Relaxed surfaces of TiLi2Co3Ni3O9 (P31m)

Miller indices refer to the conventional cell with roughly a = 5.1 Å, c = 7.2 Å. A slab's termination, or an adsorbate's site, needn't be the most stable one. Unless it was free, the lattice is the bulk crystal's, which may come from another functional.

A (11-22) slab (15 Co, 10 Li, 15 Ni, 45 O and 5 Ti atoms, net moment 15 μB), relaxed in r2SCAN with the first 18 atoms held:
90
Lattice="8.7856 0 0 0 8.8555 0 0 0 23.1979" pbc="T T F"
O 0.01 0 11.508
Ni 7.379 4.428 11.548
O 5.917 0 11.568
Li 1.492 1.476 11.591
Co 4.398 1.498 11.591
Ni 7.394 1.491 11.57
O 0.078 3.019 11.603
O 2.894 3.03 11.58
O 5.908 2.952 11.575
Ti 1.478 4.428 11.601
Co 4.421 4.428 11.623
O 0.078 5.836 11.603
O 2.894 5.825 11.58
O 5.908 5.904 11.575
Li 1.492 7.38 11.591
Co 4.398 7.357 11.591
Ni 7.394 7.365 11.57
O 2.973 0 11.69
O 2.881 0 7.418
O 5.725 0 7.422
Li 7.219 1.404 7.41
Co 1.426 1.521 7.431
Ni 4.396 1.455 7.429
O 2.922 2.942 7.404
O 5.908 3.059 7.404
O 8.722 3.058 7.362
Ni 4.395 4.428 7.44
O 5.908 5.797 7.404
O 8.722 5.798 7.362
O 2.922 5.914 7.404
Co 1.426 7.335 7.431
Ni 4.396 7.4 7.429
Li 7.219 7.452 7.41
O 0.029 0 7.544
Co 1.473 4.428 7.513
Ti 7.403 4.428 7.605
Ni 5.89 0 9.448
Co 2.921 0 9.549
Ti 8.781 0 9.463
O 1.406 1.408 9.511
O 7.381 1.421 9.518
O 4.416 1.491 9.494
Li 0.038 2.888 9.542
Co 2.916 2.929 9.509
Ni 5.907 2.919 9.469
O 4.45 4.428 9.493
O 7.344 4.428 9.456
Co 2.916 5.927 9.509
Ni 5.907 5.937 9.469
Li 0.038 5.968 9.542
O 1.406 7.448 9.511
O 4.416 7.364 9.494
O 7.381 7.434 9.518
O 1.474 4.428 9.616
Ni 0.102 0 13.623
O 7.413 1.491 13.633
O 1.493 4.428 13.598
O 7.376 4.428 13.625
O 7.413 7.365 13.633
Ti 3.014 0 13.72
Co 5.928 0 13.71
O 1.576 1.419 13.701
O 4.389 1.417 13.668
Ni 0.091 2.93 13.66
Li 2.944 2.907 13.653
Co 5.907 2.912 13.691
O 4.422 4.428 13.736
Ni 0.091 5.925 13.66
Li 2.944 5.949 13.653
Co 5.907 5.943 13.691
O 1.576 7.436 13.701
O 4.389 7.438 13.668
O 2.981 0 15.637
Ti 4.38 4.428 15.584
O 0.169 0 15.731
Ni 1.601 1.507 15.715
O 0.086 2.94 15.742
Ni 1.55 4.428 15.661
Co 7.417 4.428 15.741
O 0.086 5.916 15.742
Ni 1.601 7.348 15.715
O 6.088 0 15.766
Li 4.554 1.428 15.777
Co 7.434 1.444 15.751
O 3.044 3.064 15.816
O 5.858 3.058 15.777
O 3.044 5.791 15.816
O 5.858 5.797 15.777
Li 4.554 7.427 15.777
Co 7.434 7.411 15.751

A (10-10) slab (9 Co, 6 Li, 9 Ni, 27 O and 3 Ti atoms, net moment 9 μB), relaxed in r2SCAN:
54
Lattice="5.1127 0 0 0 7.1447 0 0 0 26.552" pbc="T T F"
O 3.229 1.253 7.501
Co 1.612 2.478 7.533
O 5.103 3.583 7.461
Ni 3.466 4.69 7.478
O 1.857 5.933 7.454
Li 5.104 7.131 7.515
Ti 2.523 7.127 8.721
O 0.897 1.09 8.81
Co 4.281 2.354 8.827
Ni 0.849 4.833 8.834
O 4.209 5.99 8.783
O 2.546 3.644 8.881
O 3.366 1.188 10.248
Li 5.11 0.007 10.35
O 0.019 3.6 10.33
O 1.758 5.991 10.26
Co 1.689 2.336 10.373
Ni 3.43 4.842 10.358
Li 2.565 0.008 11.763
Co 4.251 2.371 11.776
O 2.566 3.616 11.802
Ni 0.875 4.824 11.779
O 0.818 1.153 11.881
O 4.308 5.996 11.86
O 3.511 1.15 13.276
Co 1.742 2.375 13.276
O 0.003 3.619 13.276
Ni 3.4 4.826 13.276
O 1.632 5.998 13.276
Ti 0.009 7.136 13.276
O 0.818 1.153 14.671
O 2.566 3.616 14.75
O 4.308 5.996 14.692
Li 2.565 0.008 14.789
Co 4.251 2.371 14.776
Ni 0.875 4.824 14.772
Li 5.11 0.007 16.202
Co 1.689 2.336 16.179
O 0.019 3.6 16.221
Ni 3.43 4.842 16.194
O 3.366 1.188 16.303
O 1.758 5.991 16.292
O 0.897 1.09 17.742
Co 4.281 2.354 17.725
O 2.546 3.644 17.671
Ni 0.849 4.833 17.718
O 4.209 5.99 17.769
Ti 2.523 7.127 17.831
Co 1.612 2.478 19.019
Li 5.104 7.131 19.037
O 3.229 1.253 19.051
O 5.103 3.583 19.091
Ni 3.466 4.69 19.074
O 1.857 5.933 19.098

A (11-21) slab (15 Co, 10 Li, 15 Ni, 45 O and 5 Ti atoms, net moment 15 μB), relaxed in r2SCAN with the first 35 atoms held:
90
Lattice="8.7856 0 0 -4.3226 7.6487 0 0 0 27.0664" pbc="T T F"
O 2.58 1.99 11.287
O 4 4.423 11.287
Ti 4.454 2.528 11.668
Li -2.831 5.069 11.663
Li -1.343 7.619 11.663
O 4.93 0.631 12.036
O 6.339 3.046 12.036
O -0.88 5.64 12.164
Co 6.892 1.105 12.496
Co -0.428 3.641 12.459
Co 1.082 6.23 12.459
O 0.097 1.652 12.857
O 1.595 4.196 12.853
O 3.073 6.751 12.857
Ni -3.741 7.309 13.235
Ni 2.069 2.193 13.259
Ni 3.572 4.768 13.259
O 4 2.793 13.584
O 2.512 0.165 13.694
O 5.555 5.381 13.694
Li 4.467 0.811 14.07
Li 5.955 3.361 14.07
Ti -1.357 5.918 14.075
O -0.88 4.022 14.443
O 0.529 6.436 14.443
O 6.418 1.381 14.571
Co -0.405 1.971 14.866
Co 1.082 4.495 14.902
Co 2.547 7.032 14.866
O 1.585 2.493 15.264
O 3.073 5.042 15.264
O -4.216 7.586 15.26
Ni 3.557 3.051 15.641
Ni 2.085 0.51 15.666
Ni 5.045 5.583 15.666
O -2.058 6.327 7.436
Co -1.614 4.455 7.835
Co -0.21 6.862 7.835
O -1.239 2.595 8.087
O 0.279 4.964 8.101
O 1.594 7.45 8.087
Ni 7.748 0.606 8.429
Ni 0.687 3.03 8.512
Ni 2.163 5.56 8.512
O 0.998 1.016 8.828
O 4.069 6.28 8.828
O 2.511 3.661 8.879
Ti -2.891 6.813 9.078
Li 3.002 1.801 9.314
Li 4.372 4.149 9.314
O -2.391 4.865 9.632
O -0.948 7.336 9.632
O 4.917 2.257 9.824
Co 5.373 0.285 9.973
Co 6.858 2.831 9.973
Co -0.411 5.366 10.145
O 7.407 0.804 10.445
O 0.072 3.353 10.485
O 1.58 5.936 10.485
Ni 0.604 1.351 10.839
Ni 2.071 3.918 10.834
Ni 3.584 6.458 10.839
O -3.299 7.051 11.155
O -1.808 6.181 15.983
O 4.086 1.122 16.122
O 5.497 3.54 16.122
Li -1.391 4.203 16.4
Li 0.12 6.791 16.4
Ti 5.978 1.639 16.533
O -0.929 2.137 16.9
O 0.553 4.804 16.895
O 2.145 7.406 16.9
Co 8.495 0.169 17.293
Co 0.989 2.741 17.378
Co 2.563 5.439 17.378
O 1.608 0.769 17.642
O 4.584 5.871 17.642
O 3.236 3.238 17.758
Ni -2.291 6.463 17.977
Ni 3.568 1.269 18.061
Ni 5.114 3.918 18.061
O 5.546 1.891 18.396
O -1.854 4.602 18.509
O -0.456 6.999 18.509
Ti 0.034 5.107 18.648
Li -1.421 2.741 18.842
Li 1.378 7.537 18.842
Co 2.209 3.837 19.198
O 0.349 3.324 19.314
O 1.741 5.709 19.314

A (11-23) slab (18 Co, 12 Li, 18 Ni, 54 O and 6 Ti atoms, net moment 18 μB), relaxed in r2SCAN with the first 39 atoms held:
108
Lattice="8.8555 0 0 -4.4278 10.4815 0 0 0 25.1553" pbc="T T F"
O -1.398 5.117 10.835
O 1.398 5.117 10.835
O 4.428 5.216 10.928
Ti 0 3.733 11.136
Li 2.952 3.744 11.124
Li 5.904 3.744 11.124
O 4.428 2.275 11.337
O 1.408 2.361 11.416
O 7.447 2.361 11.416
Ni 0 0.895 11.657
Ni 2.937 0.914 11.675
Ni 5.919 0.914 11.675
O -2.952 9.94 11.975
O 0 9.948 11.966
O 2.952 9.94 11.975
Co -1.498 8.463 12.291
Co 1.498 8.463 12.291
Co 4.428 8.492 12.317
O 3.03 6.987 12.578
O 5.825 6.987 12.578
O 0 7.086 12.67
Li -1.476 5.615 12.867
Li 1.476 5.615 12.867
Ti 4.428 5.603 12.879
O 0 4.146 13.079
O 3.019 4.231 13.159
O 5.836 4.231 13.159
Ni 1.491 2.784 13.418
Ni 4.428 2.765 13.4
Ni 7.365 2.784 13.418
O 0 1.337 13.709
O 2.952 1.328 13.718
O 5.904 1.328 13.718
Co -2.93 10.334 14.033
Co 2.93 10.334 14.033
Co 0 10.362 14.059
O -1.398 8.858 14.32
O 1.398 8.858 14.32
O 4.428 8.957 14.413
O -0.003 0.928 6.705
O 4.428 1.238 7.497
Li -1.255 10.271 7.622
Li 1.255 10.271 7.621
Ti 4.427 10.177 7.801
O -2.942 8.97 7.906
O 2.942 8.97 7.907
O 0 8.856 7.977
Ni -1.443 7.571 8.238
Ni 1.443 7.571 8.238
Ni 4.428 7.524 8.262
O 0 6.115 8.54
O 2.947 6.165 8.52
O 5.909 6.165 8.52
Co -1.52 4.684 8.801
Co 1.52 4.684 8.8
Co 4.428 4.727 8.876
O 3.018 3.325 9.017
O 5.838 3.325 9.018
Ti 4.428 1.908 9.074
O -0.001 3.386 9.239
Li 1.505 1.972 9.401
Li 7.351 1.972 9.396
O 0 0.402 9.593
O 2.971 0.492 9.665
O 5.885 0.493 9.666
Ni -2.898 9.524 9.931
Ni 0 9.54 9.894
Ni 2.898 9.523 9.93
O 4.428 8.073 10.233
O -1.482 8.04 10.267
O 1.482 8.039 10.266
Co 2.918 6.568 10.536
Co 5.938 6.568 10.537
Co 0 6.596 10.562
Li -2.907 7.44 14.585
Ti 0.002 7.533 14.62
Li 2.917 7.454 14.579
O 4.433 6.023 14.831
O -1.418 6.087 14.923
O 1.418 6.121 14.895
Ni 0.021 4.671 15.078
Ni 5.914 4.635 15.159
Ni 2.919 4.653 15.159
O 1.426 3.209 15.407
O 7.311 3.097 15.462
O 4.483 3.177 15.489
Co 5.855 1.622 15.832
Co 0.01 1.763 15.901
Co 2.938 1.643 15.996
O 1.368 0.219 16.136
O 4.46 0.335 16.066
O 7.474 0.258 16.127
Ti 4.44 9.267 16.235
Li -1.403 9.385 16.395
Li 1.434 9.391 16.394
O -0.027 7.861 16.534
O -3.048 7.97 16.698
O 3.053 8.034 16.694
Ni 4.427 6.538 16.817
Ni -1.527 6.554 16.878
Ni 1.518 6.616 16.859
O 2.931 5.271 17.147
Co -1.26 3.747 17.243
O 5.92 5.005 17.207
O 0.061 5.163 17.204
Co 4.282 3.803 17.407
Co 1.377 3.702 17.45
O 2.849 2.589 17.722
